Relaxed structures: P-3m1 La2O3(0001) on Pnma SrIn2O4(001)

5 cells of La2O3(0001) on 2 of SrIn2O4(001), with [1-100] along [010]; the film is strained by +0.2% and −3.6% in the plane and +2.4% along its normal. The learned potential PET-MAD placed the film on the substrate, for up to three pairs of terminations. DFT then relaxed up to 6 Å on each side of the interface, with the rest of the substrate held and the rest of the film rigid, and the same atoms of each slab alone.

The strained slab of P-3m1 La2O3(0001) alone (30 La and 45 O atoms), relaxed in r2SCAN+rVV10:
75
Lattice="-6.5497 0 0 -3.2748 -9.8291 0 0 0 30.24" pbc="T T F"
O -6.631 -8.703 6.693
O -3.356 -6.737 6.693
O -6.631 -4.771 6.693
O -3.356 -2.806 6.693
O -6.631 -0.84 6.693
La -4.408 -8.703 7.346
La -7.683 -6.737 7.346
La -4.408 -4.771 7.346
La -1.133 -2.805 7.346
La -4.408 -0.84 7.346
O -8.852 -8.704 8.895
O -5.577 -6.738 8.895
O -2.303 -4.772 8.895
O -5.577 -2.807 8.895
O -2.303 -0.841 8.895
La -6.72 -8.704 10.423
La -3.445 -6.738 10.423
La -6.72 -4.772 10.423
La -3.445 -2.807 10.423
La -6.72 -0.841 10.423
O -4.494 -8.704 11.113
O -7.769 -6.738 11.113
O -4.494 -4.772 11.113
O -1.219 -2.807 11.113
O -4.494 -0.841 11.113
O -6.738 -8.704 12.901
O -3.463 -6.739 12.901
O -6.738 -4.773 12.901
O -3.463 -2.807 12.901
O -6.738 -0.841 12.901
La -4.508 -8.703 13.586
La -7.783 -6.738 13.586
La -4.508 -4.772 13.586
La -1.233 -2.806 13.586
La -4.508 -0.84 13.586
O -8.903 -8.708 15.122
O -5.628 -6.742 15.122
O -2.354 -4.776 15.122
O -5.629 -2.81 15.122
O -2.354 -0.844 15.122
La -6.75 -8.702 16.658
La -3.475 -6.737 16.658
La -6.75 -4.771 16.658
La -3.475 -2.805 16.658
La -6.75 -0.839 16.658
O -4.522 -8.704 17.342
O -7.797 -6.738 17.342
O -4.522 -4.772 17.342
O -1.247 -2.807 17.342
O -4.522 -0.841 17.342
O -6.763 -8.704 19.109
O -3.489 -6.738 19.109
O -6.763 -4.772 19.109
O -3.489 -2.806 19.109
O -6.763 -0.84 19.109
La -4.54 -8.704 19.809
La -7.815 -6.739 19.809
La -4.54 -4.773 19.809
La -1.265 -2.807 19.809
La -4.54 -0.841 19.809
O -8.954 -8.701 21.34
O -5.679 -6.736 21.34
O -2.404 -4.77 21.34
O -5.679 -2.804 21.34
O -2.404 -0.838 21.34
La -6.855 -8.703 22.906
La -3.58 -6.738 22.906
La -6.855 -4.772 22.906
La -3.58 -2.806 22.906
La -0.305 -0.84 22.906
O -4.633 -8.704 23.574
O -7.908 -6.738 23.574
O -4.633 -4.772 23.574
O -1.358 -2.807 23.574
O -4.633 -0.841 23.574
